Relaxed surfaces of Hf2Ni3Al5 (Fm-3m)

Miller indices refer to the conventional cell with roughly a = 12.1 Å. A slab's termination, or an adsorbate's site, needn't be the most stable one. Unless it was free, the lattice is the bulk crystal's, which may come from another functional.

A (100) slab (30 Al, 12 Hf and 18 Ni atoms), relaxed in r2SCAN with the first 22 atoms held:
60
Lattice="8.5292 0 0 0 8.5292 0 0 0 27.0621" pbc="T T F"
Al 2.145 0 12.033
Al 6.384 0 12.033
Al 0 2.145 12.033
Al 0 6.384 12.033
Ni 4.265 1.344 12.58
Ni 1.344 4.265 12.58
Ni 7.185 4.265 12.58
Ni 4.265 7.185 12.58
Hf 4.265 4.265 13.038
Al 2.132 2.132 13.531
Al 6.397 2.132 13.531
Al 2.132 6.397 13.531
Al 6.397 6.397 13.531
Hf 0 0 14.025
Ni 2.92 0 14.482
Ni 5.609 0 14.482
Ni 0 2.92 14.482
Ni 0 5.609 14.482
Al 4.265 2.119 15.03
Al 2.119 4.265 15.03
Al 6.41 4.265 15.03
Al 4.265 6.41 15.03
Hf 2.659 6.058 7.475
Al 5.891 5.656 7.608
Al 6.203 2.727 7.687
Ni 7.655 4.343 8.461
Al 4.09 4.008 8.746
Ni 4.385 7.17 8.686
Ni 4.417 1.513 8.753
Ni 1.599 4.3 8.819
Al 0.091 6.527 9.008
Al 2.12 8.513 8.97
Al 6.462 0.033 9.074
Al 0.055 2.095 9.064
Al 4.254 0.011 10.577
Ni 8.499 0.021 10.598
Hf 2.561 2.541 10.59
Hf 5.859 2.624 10.644
Al 8.51 4.275 10.591
Hf 2.663 5.866 10.619
Hf 5.944 5.941 10.573
Hf 1.599 1.643 16.417
Hf 6.923 6.924 16.44
Hf 6.83 1.722 16.472
Ni 4.23 4.242 16.461
Al 8.518 4.255 16.491
Hf 1.678 6.853 16.481
Al 4.247 8.519 16.472
Al 4.323 2.173 17.998
Al 2.194 4.234 17.991
Al 6.381 4.282 18.092
Al 4.354 6.263 18.052
Ni 5.873 8.5 18.241
Al 8.369 0.233 18.299
Ni 0.157 2.739 18.307
Ni 0.123 5.646 18.374
Ni 3.414 8.453 18.61
Al 1.942 1.526 19.373
Al 1.659 7.126 19.45
Hf 6.909 6.733 19.584

A (100) slab (30 Al, 12 Hf and 18 Ni atoms), relaxed in r2SCAN with the first 25 atoms held:
60
Lattice="8.5292 0 0 0 8.5292 0 0 0 25.5451" pbc="T T F"
Al 2.132 2.132 10.516
Al 6.397 2.132 10.516
Al 2.132 6.397 10.516
Al 6.397 6.397 10.516
Hf 4.265 4.265 11.009
Ni 4.265 1.344 11.466
Ni 1.344 4.265 11.466
Ni 7.185 4.265 11.466
Ni 4.265 7.185 11.466
Al 2.145 0 12.014
Al 6.384 0 12.014
Al 0 2.145 12.014
Al 0 6.384 12.014
Ni 0 0 13.531
Al 4.265 0 13.531
Hf 2.481 2.481 13.531
Hf 6.048 2.481 13.531
Al 0 4.265 13.531
Al 4.265 4.265 13.531
Hf 2.481 6.048 13.531
Hf 6.048 6.048 13.531
Al 2.145 0 15.048
Al 6.384 0 15.048
Al 0 2.145 15.048
Al 0 6.384 15.048
Al 0 0 6.227
Al 4.265 0 7.3
Al 0 4.265 7.3
Hf 1.657 1.657 7.678
Hf 6.872 1.657 7.678
Hf 1.657 6.872 7.678
Hf 6.872 6.872 7.678
Ni 4.265 4.265 8.305
Al 4.265 1.983 8.991
Al 1.983 4.265 8.991
Al 6.546 4.265 8.991
Al 4.265 6.546 8.991
Ni 2.808 0 9.523
Ni 5.721 0 9.523
Ni 0 2.808 9.523
Ni 0 5.721 9.523
Hf 0 0 9.823
Ni 4.265 1.432 15.498
Ni 1.432 4.265 15.498
Ni 7.097 4.265 15.498
Ni 4.265 7.097 15.498
Hf 4.265 4.265 16.219
Al 2.119 2.119 16.597
Al 6.41 2.119 16.597
Al 2.119 6.41 16.597
Al 6.41 6.41 16.597
Hf 0 0 17.076
Ni 2.972 0 17.308
Ni 5.557 0 17.308
Ni 0 2.972 17.308
Ni 0 5.557 17.308
Al 4.265 1.934 18.033
Al 1.934 4.265 18.033
Al 6.595 4.265 18.033
Al 4.265 6.595 18.033

A (110) slab (45 Al, 18 Hf and 27 Ni atoms), relaxed in r2SCAN with the first 30 atoms held:
90
Lattice="8.5292 0 0 0 12.0621 0 0 0 26.4494" pbc="T T F"
Ni 4.265 3.966 11.765
Ni 4.265 8.096 11.765
Hf 1.783 0 12.204
Hf 6.746 0 12.204
Al 4.265 1.517 12.539
Al 4.265 10.545 12.539
Al 2.132 3.016 12.552
Al 6.397 3.016 12.552
Al 0 4.514 12.566
Al 0 7.548 12.566
Al 2.132 9.047 12.552
Al 6.397 9.047 12.552
Hf 2.481 6.031 12.901
Hf 6.048 6.031 12.901
Ni 0 2.065 13.34
Ni 0 9.997 13.34
Al 0 0 14.685
Ni 4.265 0 14.685
Al 2.119 1.517 14.685
Al 6.41 1.517 14.685
Hf 4.265 3.509 14.685
Ni 1.344 3.966 14.685
Ni 7.185 3.966 14.685
Al 0 6.031 14.685
Al 4.265 6.031 14.685
Ni 1.344 8.096 14.685
Ni 7.185 8.096 14.685
Hf 4.265 8.553 14.685
Al 2.119 10.545 14.685
Al 6.41 10.545 14.685
Hf 2.697 6.031 8.043
Hf 5.829 6.031 8.042
Ni 8.527 1.622 8.177
Al 2.042 3.001 8.2
Al 6.484 3.002 8.201
Al 2.042 9.061 8.2
Al 6.484 9.061 8.201
Ni 8.527 10.44 8.177
Al 4.263 1.761 8.278
Al 8.527 4.675 8.287
Al 8.527 7.388 8.287
Al 4.263 10.301 8.278
Hf 2.098 0 8.569
Hf 6.43 0 8.579
Ni 4.261 4.097 9.001
Ni 4.261 7.965 9.001
Al 0.003 0 10.118
Al 4.261 0 10.416
Ni 2.964 2.111 10.448
Ni 5.558 2.112 10.447
Al 2.127 4.516 10.402
Al 6.398 4.516 10.4
Al 2.127 7.546 10.402
Al 6.398 7.546 10.4
Ni 2.964 9.951 10.448
Ni 5.558 9.95 10.447
Hf 8.527 2.541 10.488
Al 4.264 6.031 10.513
Hf 8.527 9.521 10.488
Ni 8.527 6.031 10.566
Ni -0.001 2.029 16.052
Ni -0.001 10.033 16.052
Hf 2.445 6.031 16.509
Hf 6.086 6.031 16.513
Al 2.169 3.033 16.793
Al 6.36 3.056 16.775
Al 0.004 4.453 16.773
Al 0.004 7.61 16.773
Al 2.169 9.029 16.793
Al 6.36 9.006 16.775
Al 4.267 1.444 16.865
Al 4.267 10.618 16.865
Hf 1.611 0 17.206
Hf 6.858 0 17.356
Ni 4.253 3.964 17.672
Ni 4.253 8.098 17.672
Ni 0.019 6.031 18.54
Ni 2.735 1.941 18.841
Ni 5.818 2.006 18.773
Hf 0.012 2.196 18.786
Al 4.27 6.031 18.824
Hf 0.012 9.866 18.786
Ni 2.735 10.121 18.841
Ni 5.818 10.056 18.773
Al 1.97 4.457 19.035
Al 6.583 4.473 19.021
Al 1.97 7.605 19.035
Al 6.583 7.589 19.021
Al 4.39 0 19.163
Al 1.761 0 19.962

A (111) slab (30 Al, 12 Hf and 18 Ni atoms), relaxed in r2SCAN with the first 22 atoms held:
60
Lattice="8.5292 0 0 -4.2646 7.3865 0 0 0 28.1467" pbc="T T F"
Al 0 0 11.931
Ni 4.265 0.91 12.269
Ni 2.92 3.238 12.269
Ni 5.609 3.238 12.269
Hf 0 2.865 12.533
Hf -1.783 5.954 12.533
Hf 1.783 5.954 12.533
Al 2.145 1.239 13.683
Al 6.384 1.239 13.683
Al 4.265 4.909 13.683
Ni 4.265 2.462 14.464
Ni 0 0 14.558
Al 4.265 0 14.558
Al -2.132 3.693 14.558
Al 2.132 3.693 14.558
Ni 0 4.924 14.653
Al 0 2.477 15.434
Al -2.119 6.148 15.434
Al 2.119 6.148 15.434
Hf 2.481 1.433 16.584
Hf 6.048 1.433 16.584
Hf 4.265 4.521 16.584
Al 0 2.592 7.656
Al -2.02 6.091 7.656
Al 2.02 6.091 7.656
Ni 0 0 7.911
Al 2.089 1.206 8.249
Al 6.44 1.206 8.249
Ni 0 4.924 8.212
Al 4.265 4.974 8.249
Ni 4.265 2.462 8.302
Hf -1.982 3.78 9.456
Hf 1.982 3.78 9.456
Hf 0 7.213 9.456
Ni 0 1.546 9.937
Ni -2.926 6.614 9.937
Ni 2.926 6.614 9.937
Al 4.265 2.462 10.503
Al 0 4.924 10.786
Al 2.11 1.218 11.043
Al 6.42 1.218 11.043
Al 4.265 4.95 11.043
Ni -1.391 4.121 16.758
Ni 1.391 4.121 16.758
Ni 0 6.531 16.758
Al 0 0 17.101
Al 0 2.428 18.061
Al -2.162 6.173 18.061
Al 2.162 6.173 18.061
Al 0 4.924 18.48
Al 4.265 2.462 18.594
Ni 2.061 1.19 19.144
Ni 6.469 1.19 19.144
Ni 4.265 5.007 19.144
Hf -2.064 3.733 19.737
Hf 2.064 3.733 19.737
Hf 0 7.308 19.737
Al 0 1.607 20.518
Al -2.872 6.583 20.518
Al 2.872 6.583 20.518

A (210) slab (60 Al, 24 Hf and 36 Ni atoms), relaxed in r2SCAN with the first 42 atoms held:
120
Lattice="12.0621 0 0 -6.0311 13.4858 0 0 0 25.7887" pbc="T T F"
Hf 6.031 4.266 11.104
Ni 2.065 1.774 11.473
Ni 9.997 1.774 11.473
Al 3.016 4.046 11.546
Al 9.047 4.046 11.546
Hf -2.522 10.789 11.546
Al 0 10.789 11.546
Hf 2.522 10.789 11.546
Ni 6.031 10.789 11.546
Ni 3.966 6.318 11.619
Ni 8.096 6.318 11.619
Hf 0 3.825 11.987
Al 4.514 2.019 12.208
Al 7.548 2.019 12.208
Al 4.514 8.753 12.224
Al 7.548 8.753 12.224
Ni -2.065 8.018 12.469
Ni 2.065 8.018 12.469
Hf 0 13.044 12.674
Al 3.016 0 12.894
Al 9.047 0 12.894
Al 0 6.743 12.894
Al 6.031 6.743 12.894
Hf 0 0.441 13.115
Ni -2.065 5.467 13.319
Ni 2.065 5.467 13.319
Al 4.514 4.732 13.564
Al 7.548 4.732 13.564
Al -4.514 11.467 13.581
Al 4.514 11.467 13.581
Hf 0 9.661 13.802
Al 0 2.697 14.243
Hf 2.522 2.697 14.243
Ni 6.031 2.697 14.243
Hf 9.54 2.697 14.243
Ni 3.966 7.168 14.17
Ni 8.096 7.168 14.17
Al -3.016 9.44 14.243
Al 3.016 9.44 14.243
Ni -2.065 11.712 14.316
Ni 2.065 11.712 14.316
Hf 6.031 9.219 14.684
Al 6.039 6.147 7.502
Al 8.87 2.826 7.559
Al 0 9.524 7.761
Hf 6.078 3.309 8.111
Al 7.552 0.736 8.16
Al 4.352 0.838 8.244
Al -1.519 7.237 8.196
Al 1.552 7.225 8.194
Ni 4.157 7.734 8.187
Ni 7.921 7.735 8.188
Hf 6.014 12.71 8.472
Al -2.982 12.084 8.717
Al 2.949 12.085 8.728
Ni -2.02 9.846 8.928
Ni 2.015 9.834 8.941
Ni 9.951 0.898 9.008
Hf 3.764 5.365 9.018
Hf 8.368 5.362 8.988
Ni 2.047 0.822 9.103
Hf -0.027 11.985 9.238
Ni 0.049 5.467 9.251
Al 1.551 3.349 9.366
Al -1.454 3.41 9.383
Al 4.628 10.119 9.356
Al 7.425 10.109 9.358
Ni 3.968 2.734 9.706
Ni 8.045 2.613 9.888
Hf 6.056 7.477 9.987
Al 6.001 1.306 10.234
Al -3.01 8.128 10.223
Al 3.033 8.122 10.223
Al -0.008 1.398 10.254
Hf 0.019 8.449 10.451
Ni 8.082 0.047 10.64
Ni 3.98 0.001 10.654
Al -1.555 6.071 10.915
Al 1.575 6.075 10.932
Al -4.518 12.762 10.877
Al 4.497 12.786 10.853
Al 4.491 0.675 14.943
Al 7.553 0.702 14.917
Al -1.55 7.421 14.875
Al 1.564 7.418 14.858
Ni -3.98 13.396 15.141
Ni 3.986 13.433 15.125
Hf 0.011 5.021 15.393
Al 3.017 5.385 15.553
Al 9.056 5.381 15.555
Al -0.007 12.099 15.599
Al 6.004 12.168 15.563
Hf 6.057 6.039 15.766
Ni -4.01 10.873 15.909
Ni 3.982 10.734 16.093
Al 4.57 3.364 16.377
Al 7.478 3.368 16.373
Al -1.458 10.058 16.404
Al 1.557 10.117 16.436
Hf -0.018 1.524 16.548
Ni 0.041 7.986 16.56
Ni 1.905 3.6 16.656
Ni 10.158 3.609 16.679
Ni 2.065 12.665 16.696
Hf 3.77 8.112 16.787
Hf 8.352 8.118 16.805
Ni -2.14 12.579 16.79
Al 2.913 1.371 17.039
Al 9.125 1.382 17.043
Hf 6.022 0.922 17.313
Ni 4.08 5.654 17.633
Ni 7.962 5.658 17.628
Al -1.521 6.201 17.562
Al 1.546 6.232 17.568
Al 4.378 12.632 17.561
Al -4.545 12.741 17.645
Hf 6.079 10.11 17.692
Al -3.197 10.651 18.229
Al 6.022 4.392 18.356
Al 6.027 7.213 18.357

A (311) slab (45 Al, 18 Hf and 27 Ni atoms), relaxed in r2SCAN with the first 30 atoms held:
90
Lattice="8.5292 0 0 -4.2646 14.1441 0 0 0 25.3154" pbc="T T F"
Hf -1.783 6.102 11.137
Hf 1.783 6.102 11.137
Ni 0 11.237 11.275
Ni 0 1.761 11.373
Al 4.265 10.279 11.429
Al 2.119 3.211 11.451
Al 6.41 3.211 11.451
Al 2.132 0.643 11.897
Al 6.397 0.643 11.897
Al 0 7.715 11.897
Al 4.265 7.715 11.897
Al -2.119 12.219 12.344
Al 2.119 12.219 12.344
Al 4.265 5.151 12.366
Ni 0 13.669 12.421
Ni 0 4.193 12.52
Hf -1.783 9.328 12.658
Hf 1.783 9.328 12.658
Al 0 0.016 13.258
Hf 4.265 2.361 13.253
Ni 1.344 2.166 13.666
Ni 7.185 2.166 13.666
Al 2.132 4.5 13.716
Al 6.397 4.5 13.716
Al 0 11.572 13.716
Ni 4.265 11.572 13.716
Ni 2.92 6.834 13.765
Ni 5.609 6.834 13.765
Hf 0 6.64 14.179
Al 4.265 8.985 14.173
Al 0 0.675 7.021
Al -2.379 9.698 7.8
Al 2.379 9.698 7.8
Ni 0 3.082 7.889
Hf -2.654 12.682 7.862
Hf 2.654 12.682 7.862
Al 4.265 0.061 8.121
Al 4.265 2.737 8.112
Ni 4.265 8.224 8.105
Al -2.037 7.115 8.235
Al 2.037 7.115 8.235
Al 0 11.608 8.61
Al 2.173 4.419 8.664
Al 6.357 4.419 8.664
Ni 0 5.951 8.933
Ni 4.265 10.781 8.911
Hf 1.705 1.524 9.048
Hf 6.824 1.524 9.048
Al 4.265 6.313 9.501
Hf 0 8.79 9.512
Al 0 3.876 10.113
Ni 2.855 8.573 10.11
Ni 5.674 8.573 10.11
Al -2.092 10.89 10.112
Al 2.092 10.89 10.112
Ni -1.394 13.278 10.107
Ni 1.394 13.278 10.107
Ni 4.265 3.883 10.314
Hf 4.265 13.175 10.446
Al 4.265 1.242 10.515
Al 0 3.775 14.816
Ni 4.265 4.846 14.815
Hf -1.583 14.029 14.794
Hf 1.583 14.029 14.794
Ni 0 9.429 14.884
Al -2.18 11.007 15.037
Al 2.18 11.007 15.037
Al 0 1.259 15.538
Al -2.133 8.382 15.534
Al 2.133 8.382 15.534
Ni 4.265 7.279 15.876
Al 4.265 12.847 15.933
Al 4.265 1.871 16.012
Al 2.288 5.852 16.133
Al 6.242 5.852 16.133
Ni 0 11.869 16.152
Ni 0 5.342 16.538
Hf 1.886 3.08 16.62
Hf 6.643 3.08 16.62
Hf 4.265 9.989 16.807
Al 0 7.831 16.975
Ni -1.337 9.987 17.045
Ni 1.337 9.987 17.045
Ni 1.878 0.48 17.126
Ni 6.651 0.48 17.126
Al 4.265 4.508 17.237
Al -2.263 12.155 17.476
Al 2.263 12.155 17.476
Hf 0 13.839 17.624
Al 0 1.435 18.199
